Relaxed surfaces of RbNaLi6Si8O20 (C2/m)

Miller indices refer to the conventional cell with roughly a = 10.1 Å, b = 18.0 Å, c = 10.3 Å, beta = 107.1°. A slab's termination, or an adsorbate's site, needn't be the most stable one. Unless it was free, the lattice is the bulk crystal's, which may come from another functional.

A (001) slab (24 Li, 4 Na, 80 O, 4 Rb and 32 Si atoms), relaxed in r2SCAN+rVV10:
144
Lattice="10.1243 0 0 -5.0621 9.0128 0 0 0 35.6084" pbc="T T F"
Rb 5.063 4.527 8.078
Na 2.535 0.002 8.848
O 3.849 1.976 9.502
O 2.57 4.261 9.501
O -2.565 4.757 9.496
O 0.438 9.005 9.475
O 9.69 0.01 9.579
O 1.354 1.865 9.595
O 6.359 2.503 9.567
O -1.153 2.556 9.637
O 1.17 6.462 9.599
O 3.782 6.51 9.636
O -3.833 7.045 9.558
O -1.338 7.146 9.552
Si 5.271 1.449 10.179
Si -0.114 1.472 10.249
Si 2.58 2.78 10.194
Si 7.645 3.282 10.235
Si 2.464 5.732 10.249
Si -2.541 6.234 10.199
Si 0.131 7.559 10.192
Si 4.873 7.556 10.254
O -0.053 1.429 11.827
O 5.236 1.394 11.752
O 2.635 2.869 11.762
O 7.604 3.339 11.815
O 2.469 5.669 11.829
O -2.505 6.142 11.767
O 0.101 7.649 11.768
O 4.948 7.574 11.829
Li 6.256 0.006 12.831
Li 3.588 1.703 12.872
Li 8.65 2.138 12.866
Li 1.048 2.589 12.853
Li 6.13 2.59 12.89
Li 3.548 4.27 12.874
Li -1.5 4.745 12.866
Li 0.995 6.438 12.893
Li 6.041 6.409 12.866
Li 3.518 6.877 12.875
Li -1.548 7.312 12.879
Li -4.235 9.009 12.927
O 7.236 1.431 13.93
O -0.427 3.381 13.894
O 4.561 5.64 13.91
O 2.104 7.598 13.929
O 1.939 1.358 13.969
O 4.555 2.815 14.002
O -0.579 6.202 14.006
O -3.204 7.624 13.991
Si 1.905 1.437 15.543
Si 7.319 1.462 15.505
Si -0.422 3.331 15.473
Si 4.531 5.684 15.488
Si 2.173 7.564 15.504
Si 4.59 2.697 15.57
Si -0.533 6.317 15.573
Si -3.244 7.562 15.564
O 8.425 2.51 16.1
O 0.895 2.593 16.111
O 3.203 6.437 16.091
O 1.427 0.011 16.242
O 3.366 1.799 16.218
O 5.9 1.926 16.205
O 4.536 4.208 16.229
O -0.467 4.802 16.223
O 5.796 6.487 16.154
O -1.813 7.108 16.246
O 0.72 7.194 16.193
O 2.638 9.006 16.168
Na -0.505 8.999 17.701
Rb 7.102 4.477 17.754
Na 9.637 0.014 17.908
Rb 2.03 4.536 17.855
O 6.494 0.007 19.441
O 8.412 1.819 19.415
O 0.821 1.905 19.362
O -0.525 4.21 19.385
O 4.597 4.805 19.38
O 3.232 7.086 19.404
O 5.766 7.214 19.39
O -2.419 9.002 19.366
O 3.336 2.525 19.454
O 5.929 2.576 19.518
O -1.887 6.42 19.498
O 0.707 6.503 19.509
Si 2.252 1.451 20.044
Si -0.459 2.696 20.035
Si 4.542 6.316 20.039
Si 6.959 1.449 20.104
Si 4.601 3.328 20.12
Si -0.57 5.682 20.136
Si -2.897 7.576 20.065
Si 1.813 7.551 20.104
O 2.212 1.389 21.617
O -0.413 2.811 21.602
O 4.578 6.198 21.607
O -2.931 7.655 21.639
O 7.029 1.415 21.679
O 4.572 3.373 21.699
O -0.565 5.631 21.714
O 1.896 7.581 21.678
Li 3.243 0.004 22.682
Li 0.556 1.701 22.729
Li 5.615 2.136 22.734
Li 3.091 2.604 22.742
Li 8.137 2.575 22.715
Li 0.508 4.268 22.742
Li 5.585 4.743 22.734
Li 3.003 6.423 22.719
Li 0.482 6.875 22.742
Li 5.544 7.31 22.737
Li -2.04 6.424 22.755
Li 2.876 9.007 22.778
O 4.185 1.439 23.78
O 9.031 1.364 23.84
O 1.513 2.871 23.841
O 6.663 3.344 23.78
O 1.529 5.674 23.794
O 6.498 6.144 23.846
O -0.939 7.584 23.781
O 3.896 7.618 23.857
Si 4.259 1.457 25.354
Si 9.001 1.454 25.416
Si 1.549 2.779 25.409
Si 6.668 3.281 25.36
Si 1.487 5.731 25.373
Si 6.553 6.233 25.414
Si -0.878 7.541 25.359
Si 3.861 7.564 25.429
O 5.35 2.502 25.972
O 7.963 2.551 26.009
O 0.162 6.457 25.971
O 2.773 6.51 26.041
O -2.346 7.148 26.014
O -0.558 9.003 26.029
O 8.694 0.008 26.133
O 0.346 1.867 26.056
O 2.841 1.968 26.051
O 1.573 4.256 26.112
O 6.562 4.752 26.107
O 5.284 7.037 26.106
Na -3.527 9.011 26.761
Rb 4.069 4.486 27.53

A (11-1) slab (24 Li, 4 Na, 80 O, 4 Rb and 32 Si atoms), relaxed in r2SCAN+rVV10 with the first 60 atoms held:
144
Lattice="10.3371 0 0 3.4755 11.636 0 0 0 30.0114" pbc="T T F"
O 7.916 3.607 12.232
O 10.59 3.565 12.27
O 5.317 3.659 12.313
O 12.621 8.774 12.276
O 7.69 8.637 12.439
O 7.591 11.335 12.351
O 11.695 6.004 12.618
Si 3.827 3.957 12.922
O 6.657 5.927 12.91
Li 3.072 7.044 12.97
Si 12.633 10.151 13.045
Rb 6.433 1.166 13.149
Na 1.244 1.273 13.19
Si 9.243 3.767 13.199
Li 8.39 6.919 13.253
Si 7.635 9.978 13.271
O 4.77 8.032 13.458
O 10.108 7.946 13.74
O 3.776 10.531 13.681
O 3.465 2.606 13.798
O 3.747 5.291 13.755
O 9.17 5.145 13.953
O 9.332 2.428 14.158
Li 5.233 6.344 14.218
O 6.31 10.095 14.235
Li 10.622 6.252 14.315
Si 4.833 9.393 14.252
O 8.909 10.217 14.295
O 11.574 10.177 14.311
Si 10.226 9.267 14.586
Si 3.586 2.369 15.426
O 4.903 1.419 15.716
O 2.239 1.459 15.701
Li 3.191 5.384 15.697
O 7.503 1.541 15.776
Si 8.979 2.243 15.759
Li 8.58 5.292 15.793
O 4.48 9.208 15.854
O 4.643 6.491 16.058
O 10.347 9.03 16.213
O 10.037 1.105 16.33
O 3.705 3.69 16.271
O 10.066 6.345 16.257
O 9.043 3.604 16.553
Si 6.178 1.658 16.741
Li 5.423 4.717 16.759
Si 4.57 7.869 16.812
Na 12.569 10.363 16.821
Rb 7.379 10.47 16.863
Si 1.18 1.485 16.967
Li 10.74 4.592 17.042
O 7.156 5.709 17.102
Si 9.986 7.679 17.089
O 2.118 5.632 17.393
O 6.123 2.999 17.573
O 6.222 0.301 17.66
O 1.192 2.862 17.736
O 8.496 7.977 17.698
O 3.222 8.071 17.741
O 5.897 8.029 17.779
O 10.467 6.472 8.165
O 5.981 0.189 8.315
O 9.299 9.029 8.299
Li 3.214 10.502 8.334
Li 8.184 10.566 8.323
O 5.403 6.415 8.377
Li 10.563 10.443 8.469
O 4.593 11.59 8.599
O 5.968 2.897 8.824
Si 9.495 7.618 8.905
O 3.975 8.851 8.876
Rb 8.89 3.477 8.991
O 1.546 2.601 9.125
Li 5.407 10.114 9.149
Si 4.285 7.356 9.208
Si 5.988 1.416 9.329
Na 3.685 3.21 9.336
O 2.793 6.618 9.383
O 7.978 7.062 9.413
Si 11.508 6.384 9.459
O 12.101 10.626 9.532
Si 1.124 1.181 9.621
Si 6.483 6.378 9.639
O 7.089 10.414 9.894
O 11.21 5.025 10.218
O 10.646 7.636 10.196
O 4.631 1.239 10.343
O 9.924 1.23 10.317
O 7.291 1.152 10.397
O 6.728 5.024 10.434
Li 12.684 9.088 10.357
Si 8.64 0.265 10.517
O 5.402 7.329 10.515
Li 7.778 8.921 10.608
Si 3.602 0.096 10.83
O 2.086 0.692 10.973
O 2.796 3.955 11.653
Si 11.666 4.673 11.753
Si 6.633 4.601 12.034
O 12.192 11.394 12.093
Li 11.054 7.7 12.178
Li 6.062 7.6 12.289
Li 7.751 4.036 17.722
Li 2.759 3.936 17.834
O 1.621 0.242 17.918
Si 7.18 7.035 17.977
Si 2.147 6.963 18.259
O 11.017 7.681 18.359
O 11.727 10.944 19.039
Si 10.211 11.54 19.182
Li 6.034 2.715 19.403
O 8.411 4.307 19.497
Si 5.173 11.371 19.494
O 7.084 6.612 19.577
O 6.522 10.484 19.614
Li 1.129 2.548 19.654
O 3.889 10.406 19.695
O 9.181 10.397 19.668
O 3.167 4 19.815
O 2.603 6.611 19.793
O 6.724 1.222 20.117
Si 7.329 5.258 20.373
Si 12.688 10.455 20.39
O 1.711 1.01 20.479
O 5.835 4.574 20.599
O 11.02 5.018 20.628
Si 2.304 5.252 20.553
Na 10.128 8.426 20.675
Si 7.824 10.22 20.682
Si 9.527 4.28 20.803
Li 8.405 1.522 20.863
O 12.267 9.035 20.887
Rb 4.923 8.159 21.02
O 9.837 2.785 21.135
Si 4.318 4.018 21.106
O 7.844 8.739 21.187
O 9.219 0.046 21.413
Li 3.25 1.193 21.542
O 8.41 5.221 21.634
Li 5.628 1.07 21.689
Li 10.598 1.134 21.678
O 4.513 2.607 21.713
O 7.832 11.447 21.696
O 3.346 5.164 21.847

A (021) slab (24 Li, 4 Na, 80 O, 4 Rb and 32 Si atoms), relaxed in r2SCAN+rVV10 with the first 70 atoms held:
144
Lattice="10.1243 0 0 2.0351 13.3543 0 0 0 31.0212" pbc="T T F"
O 2.493 11.253 12.318
Li 8.611 12.571 12.392
O 3.802 3.643 12.475
O 1.265 3.685 12.489
Si 10.309 8.711 12.635
Si 2.518 2.626 12.662
Si 4.881 8.763 12.664
O 7.653 10.771 12.687
O 6.305 3.094 12.912
O 8.898 3.121 12.954
Si 7.611 2.113 13.079
O 10.75 7.228 13.233
O 4.449 7.293 13.292
Li 6.074 11.443 13.586
Li 11.147 11.482 13.622
O 10.274 9.823 13.749
O 4.957 9.905 13.749
O 4.604 12.762 13.698
Li 3.549 11.175 13.918
O 2.528 2.082 14.219
O 9.568 12.438 14.211
Li 8.611 10.843 14.281
O 6.322 6.012 14.641
O 8.859 5.994 14.601
O 7.59 1.669 14.67
Si 2.549 0.537 14.802
Si 4.881 6.798 14.812
Si 10.309 6.765 14.763
O 1.226 5.581 15.203
O 3.819 5.625 15.227
O 2.14 11.457 15.168
O 6.948 11.464 15.25
Si 7.58 0.167 15.351
Rb 10.124 3.022 15.532
Rb 5.062 3.061 15.489
Li 11.336 9.686 15.48
Li 5.886 9.752 15.541
Si 7.607 5.916 15.671
O 1.243 0.458 15.795
O 3.836 0.502 15.818
O 10.274 7.973 15.771
O 4.957 7.98 15.853
Si 2.513 5.546 16.219
Si 2.216 12.639 16.209
Si 6.912 12.673 16.258
O 6.328 0.089 16.421
O 8.865 0.071 16.38
O 7.597 4.414 16.351
Li 8.611 8.594 16.74
O 2.534 4 16.803
O 7.653 6.999 16.81
Li 3.549 8.262 17.103
O 2.493 6.676 17.323
O 2.14 9.532 17.272
O 6.948 9.614 17.272
Li 6.074 7.955 17.4
Li 11.147 7.994 17.435
O 2.648 12.144 17.729
O 6.472 12.209 17.788
Si 7.575 3.97 17.942
O 6.288 2.962 18.067
O 8.882 2.988 18.109
O 9.568 8.666 18.335
Si 2.545 3.457 18.36
Si 2.216 10.675 18.357
Si 6.912 10.726 18.386
O 1.26 2.44 18.546
O 3.797 2.398 18.532
Li 8.611 6.866 18.629
O 4.604 8.184 18.703
O 3.516 12.064 7.897
O 8.456 11.904 8.151
O 2.801 1.107 8.686
Si 4.579 12.938 8.866
Si 9.507 12.855 9.034
O 7.691 1.06 9.07
Si 2.457 11.805 9.141
O 11.012 12.196 9.055
O 5.927 12.051 9.235
Li 8.568 2.776 9.427
Si 7.462 11.569 9.455
Rb 5.344 7.093 9.636
O 2.552 10.33 9.722
Li 1.399 1.565 10.071
Li 3.764 1.871 10.079
O 7.484 10.084 10.091
O 3.364 12.829 10.105
O 8.455 12.547 10.387
O 5.302 2.636 10.518
Li 6.459 1.295 10.557
O 9.948 2.306 10.637
Li 9.003 0.788 10.873
O 9.352 4.856 11.006
Si 2.514 9.987 11.335
O 5.671 5.197 11.372
O 3.833 9.026 11.458
O 11.374 8.996 11.454
O 2.514 1.461 11.581
Si 9.9 3.56 11.689
Si 5.307 3.701 11.716
Si 7.606 9.546 11.683
O 6.316 8.549 11.883
O 8.866 8.532 11.857
O 7.598 0.909 12.042
Li 3.813 12.97 12.009
Na 7.707 5.735 12.314
Na 2.571 5.736 12.754
Na 2.491 0.347 18.267
Na 7.48 0.348 18.707
O 7.589 5.174 18.98
Li 3.284 6.467 19.012
O 10.905 10.888 19.139
O 8.356 10.905 19.165
Si 9.879 2.382 19.306
Si 5.286 2.522 19.332
Si 9.615 9.892 19.338
O 2.548 4.622 19.44
O 9.516 0.886 19.649
O 3.265 10.411 19.563
O 5.848 10.441 19.568
Si 4.583 9.45 19.686
O 5.835 1.227 20.015
Li 6.183 5.294 20.148
O 5.239 3.777 20.385
O 9.885 3.447 20.503
Li 8.727 4.788 20.465
O 8.766 6.89 20.635
Li 1.298 4.212 20.942
O 3.733 6.608 20.916
O 9.738 9.353 20.931
Li 3.663 4.518 20.95
O 4.545 9.107 21.299
Rb 11.878 12.344 21.385
Li 6.619 3.307 21.594
Si 9.759 7.868 21.567
O 1.171 7.386 21.786
Si 4.64 7.632 21.88
O 7.495 5.023 21.951
Si 7.715 6.582 21.987
O 6.21 7.241 21.966
Si 2.518 6.499 22.155
O 2.261 4.976 22.335
O 8.766 7.533 22.871
O 3.581 7.373 23.124

A (021) slab (36 Li, 6 Na, 120 O, 6 Rb and 48 Si atoms), relaxed in r2SCAN+rVV10 with the first 68 atoms held:
216
Lattice="10.1243 0 0 2.0351 13.3543 0 0 0 37.6718" pbc="T T F"
Si 7.607 5.916 15.671
O 1.243 0.458 15.795
O 3.836 0.502 15.818
O 10.274 7.973 15.771
O 4.957 7.98 15.853
Si 2.513 5.546 16.219
Si 2.216 12.639 16.209
Si 6.912 12.673 16.258
O 6.328 0.089 16.421
O 8.865 0.071 16.38
O 7.597 4.414 16.351
Li 8.611 8.594 16.74
O 2.534 4 16.803
O 7.653 6.999 16.81
Li 3.549 8.262 17.103
O 2.493 6.676 17.323
O 2.14 9.532 17.272
O 6.948 9.614 17.272
Li 6.074 7.955 17.4
Li 11.147 7.994 17.435
O 2.648 12.144 17.729
O 6.472 12.209 17.788
Si 7.575 3.97 17.942
O 6.288 2.962 18.067
O 8.882 2.988 18.109
O 9.568 8.666 18.335
Si 2.545 3.457 18.36
Si 2.216 10.675 18.357
Si 6.912 10.726 18.386
O 1.26 2.44 18.546
O 3.797 2.398 18.532
Li 8.611 6.866 18.629
O 4.604 8.184 18.703
Na 9.619 13.271 18.76
Na 2.54 0.083 18.912
O 7.556 5.17 18.969
Li 3.549 6.488 19.042
O 10.9 10.915 19.125
O 8.363 10.956 19.139
Si 5.247 2.628 19.286
Si 9.943 2.68 19.315
O 2.591 4.688 19.337
Si 9.615 9.898 19.312
O 3.278 10.366 19.563
O 5.871 10.393 19.604
Si 4.584 9.384 19.73
O 5.688 1.146 19.884
O 9.512 1.21 19.943
Li 1.012 5.36 20.236
Li 6.085 5.399 20.272
O 9.666 6.679 20.349
O 5.212 3.74 20.4
O 10.019 3.822 20.399
Li 8.611 5.092 20.569
Li 3.549 4.76 20.931
O 4.506 6.355 20.862
O 9.625 9.354 20.869
O 4.563 8.941 21.321
O 3.295 13.283 21.292
O 5.832 13.265 21.251
Si 5.247 0.682 21.414
Si 9.943 0.715 21.462
Si 9.647 7.808 21.453
O 7.202 5.374 21.819
O 1.886 5.381 21.9
O 8.323 12.852 21.854
O 10.917 12.896 21.877
Si 4.553 7.438 22.001
O 3.698 12.006 7.928
O 8.841 11.867 8.125
O 2.992 1.028 8.663
Si 4.851 12.841 8.827
O 7.733 1.151 8.936
O 6.251 12.015 9.042
Si 9.76 12.943 9.026
Si 2.69 11.791 9.222
O 11.319 12.431 9.228
Si 7.776 11.553 9.366
Li 8.796 2.654 9.579
Rb 5.129 7.134 9.632
O 2.549 10.267 9.693
Li 1.64 1.425 10.045
Li 4.006 1.913 9.958
O 7.699 10.062 9.993
O 3.787 12.629 10.176
O 8.695 12.555 10.347
Li 6.633 1.399 10.511
O 5.439 2.733 10.622
O 10.176 1.847 10.814
O 9.224 4.264 10.841
O 11.054 9.056 11.349
Si 2.276 9.96 11.295
Li 9.252 0.37 11.378
O 5.716 5.328 11.406
O 2.863 1.541 11.493
Si 7.489 9.647 11.596
Si 10.034 3.208 11.689
O 6.075 8.815 11.694
O 3.5 8.943 11.661
Si 5.45 3.822 11.783
Li 4.272 13.174 11.928
O 8.596 8.502 11.999
O 7.597 0.988 12.095
Na 7.868 5.616 12.166
O 2.215 11.294 12.17
O 1.411 3.651 12.301
Li 8.745 12.62 12.38
O 7.544 10.966 12.483
Si 2.718 2.677 12.59
Si 10.105 8.712 12.624
O 3.98 3.714 12.651
Si 4.757 8.831 12.688
Na 2.635 5.753 12.877
O 6.573 3.337 12.95
Si 7.701 2.184 13.143
O 9.197 2.845 13.088
O 10.626 7.242 13.208
O 4.501 7.333 13.323
Li 11.065 11.43 13.646
Li 6.033 11.456 13.598
O 4.611 12.78 13.686
O 10.133 9.817 13.758
O 4.863 9.976 13.767
Li 3.439 11.265 13.782
O 2.534 2.054 14.122
Li 8.523 10.893 14.186
O 9.559 12.462 14.198
O 8.87 5.948 14.626
O 7.559 1.689 14.716
O 6.316 5.984 14.678
Si 2.55 0.554 14.798
Si 4.913 6.801 14.815
Si 10.283 6.774 14.754
O 1.265 5.612 15.142
O 2.124 11.469 15.149
O 3.803 5.645 15.199
O 6.939 11.469 15.236
Si 7.577 0.18 15.354
Rb 5.1 3.082 15.435
Li 11.297 9.681 15.48
Rb 10.156 3.027 15.602
Li 5.83 9.765 15.556
Li 6.329 3.59 22.116
Rb 2.004 10.328 22.07
Li 0.862 3.673 22.192
Rb 7.06 10.273 22.237
Si 4.583 13.174 22.318
O 5.22 1.885 22.436
O 10.036 1.886 22.523
O 8.356 7.71 22.473
O 10.894 7.742 22.53
Si 1.877 6.581 22.918
Si 7.247 6.553 22.856
Si 9.609 12.8 22.874
O 3.289 7.406 23.046
O 5.843 7.37 22.994
O 4.601 11.665 22.956
O 2.6 0.892 23.474
Li 3.636 2.461 23.486
O 9.625 11.301 23.55
Li 8.72 2.089 23.89
O 7.297 3.378 23.905
O 2.026 3.538 23.914
O 7.548 0.574 23.986
Li 1.095 1.924 24.026
Li 6.126 1.899 24.074
O 7.658 6.021 24.349
O 1.533 6.113 24.464
Si 4.458 11.17 24.528
O 2.963 10.509 24.584
O 5.586 10.017 24.721
Na 9.524 7.601 24.795
Si 7.402 4.524 24.984
Si 2.055 4.643 25.048
O 8.18 9.64 25.021
Si 9.441 10.677 25.082
O 4.615 2.388 25.188
Li 3.415 0.734 25.292
O 10.748 9.704 25.371
O 9.944 2.06 25.502
Na 4.291 7.738 25.506
O 4.563 12.367 25.577
Li 7.887 0.18 25.743
O 3.564 4.852 25.673
Si 6.71 9.532 25.889
O 8.659 4.411 26.011
O 6.084 4.539 25.978
Si 2.125 10.146 25.983
Si 4.671 3.707 26.076
O 9.297 11.813 26.179
O 1.105 4.299 26.323
O 6.444 8.026 26.266
Li 2.907 12.985 26.293
Si 9.883 3.394 26.377
O 2.936 9.09 26.831
O 1.984 11.507 26.858
O 6.721 10.622 27.05
Li 5.526 11.955 27.16
O 3.465 0.799 27.325
O 8.372 0.725 27.496
Li 10.519 11.929 27.627
O 4.461 3.292 27.679
Li 8.153 11.441 27.714
O 9.61 3.087 27.979
Rb 7.031 6.221 28.04
Li 3.363 10.7 28.093
Si 4.384 1.801 28.306
O 0.84 0.923 28.444
Si 9.47 1.564 28.45
Si 2.399 0.411 28.646
O 5.908 1.339 28.63
O 4.427 12.203 28.736
Si 7.308 0.514 28.845
O 9.168 12.327 29.009
O 3.318 1.487 29.547
O 8.461 1.348 29.743

A (110) slab (24 Li, 4 Na, 80 O, 4 Rb and 32 Si atoms), relaxed in r2SCAN+rVV10 with the first 74 atoms held:
144
Lattice="10.3371 0 0 -1.4824 10.2015 0 0 0 33.4455" pbc="T T F"
Si 3.827 1.166 12.406
Si -0.351 6.752 12.513
Si 9.243 1.239 12.733
O 4.643 5.188 12.682
O 8.496 7.401 12.71
O 3.222 7.496 12.67
O 5.897 7.496 12.726
O -0.271 5.234 12.924
Li 3.191 4.17 13.248
Li 8.58 4.178 13.38
O 0.69 7.701 13.388
Si 7.192 6.956 13.598
Si 2.163 7.118 13.877
O 3.465 0.888 13.992
O 7.156 5.421 13.965
O 2.118 5.581 14.22
O 9.332 1.031 14.367
Li 5.423 4.494 14.459
Rb 4.951 9.634 14.605
Na -0.238 9.738 14.554
Li 0.403 4.617 14.743
O 3.705 3.438 14.88
O 7.237 7.941 14.912
O 9.043 3.587 15.134
O 2.633 8.051 15.137
Si 3.586 1.919 15.273
Si 8.979 2.079 15.592
Li 7.715 4.827 15.702
Li 2.749 4.833 15.825
O 2.239 1.502 16.126
O 7.503 1.613 16.118
O 4.903 1.486 16.166
O 6.123 3.922 16.272
O 1.192 3.948 16.483
Si 7.675 7.754 16.477
O -1.182 8.479 16.631
Si 6.178 2.399 16.689
O 10.037 1.722 16.814
Si 2.677 7.802 16.757
Si 1.18 2.447 16.969
O 7.663 6.254 16.962
O 2.732 6.28 17.174
O 1.352 8.588 17.327
O 3.951 8.715 17.279
O 6.616 8.7 17.319
Li 6.106 5.369 17.62
Li 1.14 5.374 17.743
Si -0.125 8.123 17.854
Si 5.268 8.282 18.173
O 6.222 2.15 18.308
O -0.188 6.615 18.311
O 1.618 2.26 18.533
O 5.15 6.764 18.566
Li 8.451 5.585 18.703
Rb 3.904 0.567 18.841
Na 9.093 0.464 18.891
Li 3.432 5.707 18.987
O -0.477 9.171 19.079
O 6.737 4.62 19.225
O 1.699 4.781 19.48
O 5.389 9.313 19.454
Si 6.691 3.084 19.568
Si 1.663 3.245 19.847
O 8.164 2.5 20.058
Li 0.275 6.023 20.065
Li 5.664 6.031 20.198
O 9.126 4.967 20.521
O 2.958 2.706 20.719
O 0.359 2.8 20.736
Si -0.388 8.962 20.712
O 5.632 2.705 20.776
O 4.212 5.014 20.763
Si 9.206 3.449 20.932
Si 5.028 9.036 21.04
O 2.014 3.685 8.244
O 7.375 3.918 8.306
Si 2.078 5.208 8.322
O 3.412 6.082 8.293
Si 7.372 5.429 8.526
O 0.835 6.162 8.568
O 6.03 6.289 8.558
O 8.591 6.411 8.829
Li 0.73 2.535 9.159
Li 6.012 2.914 9.206
Si 4.658 5.796 9.352
O 0.709 0.588 9.582
Si -0.384 5.893 9.667
O 4.699 4.278 9.767
O -0.585 4.382 10.023
O 5.018 10.094 9.954
Rb 7.558 8.93 10.106
Li 3.133 3.193 10.461
Li 8.374 3.157 10.632
O 4.479 6.855 10.565
Na 3.109 8.989 10.585
O 6.641 2.434 10.883
O -0.074 6.93 10.875
Si 1.282 1.014 10.993
O 1.443 2.622 10.985
Si 6.607 0.847 11.206
O 2.767 0.345 11.449
Li 5.336 3.702 11.606
Li 0.2 3.8 11.717
O 3.888 2.703 12.078
O 7.918 0.437 12.181
O 0.282 0.495 12.237
O 5.296 0.468 12.193
Si 4.576 6.68 12.216
O 9.13 2.746 12.283
Si 4.278 3.521 21.229
O -0.276 7.456 21.162
O 8.573 9.706 21.208
O 3.559 9.733 21.252
O 0.936 9.765 21.264
O 4.966 7.498 21.367
Li 8.654 6.401 21.729
Li 3.518 6.5 21.84
O 6.088 9.856 21.996
Si 2.248 9.355 22.24
O 7.411 7.58 22.461
Si 7.573 9.188 22.453
O 8.929 3.271 22.57
O 2.213 7.767 22.562
Li 0.481 7.045 22.814
Na 5.746 1.213 22.86
O 4.376 3.347 22.881
Li 5.722 7.008 22.984
Rb 1.297 1.271 23.34
O 9.44 5.82 23.423
O 3.837 0.108 23.491
O 4.155 5.924 23.678
Si 9.238 4.309 23.778
O 8.146 9.614 23.863
Si 4.197 4.405 24.093
Li 2.843 7.288 24.239
Li 8.124 7.667 24.287
O 0.264 3.79 24.616
O 2.825 3.912 24.888
O 8.02 4.039 24.878
Si 1.483 4.772 24.919
Si 6.777 4.994 25.124
O 1.48 6.283 25.14
O 5.443 4.12 25.152
O 6.84 6.516 25.202

A (11-1) slab (24 Li, 4 Na, 80 O, 4 Rb and 32 Si atoms), relaxed in r2SCAN+rVV10 with the first 56 atoms held:
144
Lattice="10.3371 0 0 3.4755 11.636 0 0 0 30.1236" pbc="T T F"
O 4.643 6.491 12.376
O 10.347 9.03 12.531
O 10.037 1.105 12.649
O 3.705 3.69 12.589
O 10.066 6.345 12.575
O 9.043 3.604 12.871
Si 6.178 1.658 13.059
Li 5.423 4.717 13.077
Si 4.57 7.869 13.131
Na 12.569 10.363 13.14
Rb 7.379 10.47 13.181
Si 1.18 1.485 13.285
Li 10.74 4.592 13.36
O 7.156 5.709 13.42
Si 9.986 7.679 13.408
O 2.118 5.632 13.711
O 6.123 2.999 13.891
O 6.222 0.301 13.979
O 8.496 7.977 14.017
O 1.192 2.862 14.054
O 5.897 8.029 14.097
O 3.222 8.071 14.059
O 1.618 0.211 14.212
Li 7.715 4.033 14.167
Li 2.749 3.946 14.255
Si 7.192 7.023 14.295
Si 2.163 6.928 14.604
O 11.027 7.684 14.698
O 11.64 10.894 15.426
Si 6.691 0.013 15.52
Si 5.138 11.555 15.828
Li 6.106 2.995 15.869
O 7.237 6.731 15.911
Li 1.14 2.909 15.957
O 6.434 10.548 16.026
O 7.663 4.08 16.07
O 2.633 6.641 16.145
O 9.108 10.507 16.064
O 3.834 10.601 16.107
O 2.732 3.943 16.233
O 6.737 1.31 16.412
O 1.699 1.233 16.704
Si 12.682 10.898 16.716
Li 8.451 2.349 16.764
Si 7.675 5.457 16.839
Rb 4.951 8.108 16.943
Li 3.432 2.224 17.047
Na 10.099 8.215 16.984
Si 7.76 10.708 16.993
Si 2.677 5.284 17.065
O 10.149 3.337 17.252
O 9.126 0.596 17.549
O 5.15 3.252 17.534
O 9.155 5.837 17.475
O 12.32 9.547 17.592
O 4.212 0.451 17.747
O 3.039 4.142 8.129
O 12.178 6.636 8.175
O 8.187 3.822 8.428
O 7.154 6.435 8.407
Li 3.229 8.016 8.384
Li 6.252 8.057 8.395
Li 11.235 8.214 8.428
O 12.517 9.448 8.389
O 7.661 9.192 8.55
Si 1.977 5.239 8.826
O 8.959 0.515 8.906
Li 8.565 7.718 8.872
O 3.801 0.201 9.123
Rb 6.41 1.2 9.129
Si 7.207 5.032 9.064
O 10.828 4.599 9.308
Si 4.03 4.086 9.447
O 5.638 4.475 9.41
Si 12.654 10.684 9.385
Na 1.654 0.821 9.464
Si 9.342 3.929 9.616
O 4.726 8.134 9.597
Si 7.574 10.378 9.608
O 10.14 8.079 9.985
O 3.866 10.628 10.09
O 3.802 2.695 10.181
O 3.091 5.295 10.172
O 8.359 5.098 10.368
O 9.543 2.648 10.54
Li 4.622 6.597 10.537
Si 4.841 9.43 10.555
O 8.945 10.338 10.625
Li 10.167 6.457 10.747
O 6.366 9.938 10.704
O 11.634 10.271 10.715
Si 10.26 9.415 10.894
Si 3.633 2.341 11.779
O 2.238 1.502 11.997
O 7.494 1.608 12.043
O 4.88 1.362 12.122
Si 8.999 2.251 12.059
O 4.419 9.134 12.128
Li 3.098 5.385 12.186
Li 8.494 5.284 12.271
Li 5.756 1.557 17.936
Li 10.698 1.657 17.852
O 3.974 5.579 18.003
O 7.911 9.444 17.996
Si 10.192 4.691 18.064
O 11.697 5.333 18.081
O 6.617 5.44 18.127
Si 5.221 4.601 18.345
Si 12.409 9.164 19.229
Li 9.023 0.487 19.377
O 11.035 8.307 19.408
O 5.967 8.636 19.42
O 3.387 8.241 19.498
Li 4.234 0.344 19.586
O 9.647 4.294 19.583
Si 7.491 9.146 19.569
O 10.833 1.844 19.755
O 5.056 4.246 19.943
O 5.764 1.646 19.952
O 8.467 7.949 20.034
O 12.528 10.5 20.138
Si 9.85 3.012 20.508
Si 4.756 8.2 20.516
O 7.605 10.443 20.526
Na 7.196 6.119 20.643
O 3.217 2.468 20.712
Si 4.825 2.856 20.676
Si 10.017 7.893 20.738
O 8.364 2.342 20.815
Rb 2.447 5.74 20.992
O 5.052 6.741 21.002
Si 1.648 1.911 21.059
O 10.239 6.427 21.216
Li 3.767 10.86 21.248
Si 6.878 1.702 21.298
O 4.67 9.387 21.573
O 1.703 0.507 21.714
O 11.005 3.12 21.695
O 10.152 9.13 21.735
Li 11.435 10.363 21.696
Li 6.08 10.521 21.728
Li 9.102 10.56 21.739
O 7.014 0.304 21.949
O 5.815 2.798 21.995
